Relaxed crystal structures

W2MoB3 (Cmcm), relaxed in r2SCAN+D4:
{"group": "Cmcm", "cell": {"a": 3.148, "b": 8.444, "c": 9.255}, "sites": [["Mo", "4c", 0, 0.1452, 0.25], ["B", "4c", 0, 0.439, 0.25], ["W", "8f", 0, 0.1441, 0.5819], ["B", "8f", 0, 0.439, 0.5836]]}

W2MoB3 (Cmcm), relaxed in vdW-DF-cx:
{"group": "Cmcm", "cell": {"a": 3.157, "b": 8.469, "c": 9.26}, "sites": [["Mo", "4c", 0, 0.1457, 0.25], ["B", "4c", 0, 0.4386, 0.25], ["W", "8f", 0, 0.1447, 0.5821], ["B", "8f", 0, 0.4385, 0.5837]]}

WMo2B3 (Cmcm), relaxed in r2SCAN+D4:
{"group": "Cmcm", "cell": {"a": 3.144, "b": 8.451, "c": 9.242}, "sites": [["W", "4c", 0, 0.1437, 0.25], ["B", "4c", 0, 0.4393, 0.25], ["Mo", "8f", 0, 0.1448, 0.5848], ["B", "8f", 0, 0.4395, 0.5831]]}

VW2B3 (Cmcm), relaxed in r2SCAN+D4:
{"group": "Cmcm", "cell": {"a": 3.118, "b": 8.283, "c": 9.128}, "sites": [["V", "4c", 0, 0.1456, 0.25], ["B", "4c", 0, 0.4445, 0.25], ["W", "8f", 0, 0.1453, 0.5858], ["B", "8f", 0, 0.4345, 0.5859]]}

Mo2IrB3 (Cmcm), relaxed in r2SCAN+rVV10:
{"group": "Cmcm", "cell": {"a": 3.232, "b": 8.436, "c": 8.969}, "sites": [["Ir", "4c", 0, 0.1364, 0.25], ["B", "4c", 0, 0.43, 0.25], ["Mo", "8f", 0, 0.1408, 0.5826], ["B", "8f", 0, 0.4388, 0.5854]]}

TaW4H (Cmcm), relaxed in r2SCAN+D4:
{"group": "Cmcm", "cell": {"a": 3.283, "b": 4.571, "c": 22.368}, "sites": [["Ta", "4c", 0, 0.2465, 0.25], ["H", "4c", 0, 0.63, 0.25], ["W", "8f", 0, 0.7513, 0.1458], ["W", "8f", 0, 0.2498, 0.0489]]}

W3B2C (Cmcm), relaxed in r2SCAN+D4:
{"group": "Cmcm", "cell": {"a": 2.927, "b": 8.12, "c": 10.548}, "sites": [["W", "4c", 0, 0.1028, 0.25], ["C", "4c", 0, 0.3767, 0.25], ["W", "8f", 0, 0.1532, 0.5913], ["B", "8f", 0, 0.4328, 0.5667]]}

Ti3B2C (Cmcm), relaxed in r2SCAN+D4:
{"group": "Cmcm", "cell": {"a": 3.232, "b": 8.352, "c": 8.872}, "sites": [["Ti", "4c", 0, 0.1498, 0.25], ["C", "4c", 0, 0.4476, 0.25], ["Ti", "8f", 0, 0.1432, 0.5849], ["B", "8f", 0, 0.441, 0.5864]]}

NbW2B3 (Cmcm), relaxed in r2SCAN+D4:
{"group": "Cmcm", "cell": {"a": 3.196, "b": 8.524, "c": 9.315}, "sites": [["Nb", "4c", 0, 0.146, 0.25], ["B", "4c", 0, 0.4393, 0.25], ["W", "8f", 0, 0.1445, 0.5833], ["B", "8f", 0, 0.4396, 0.5814]]}
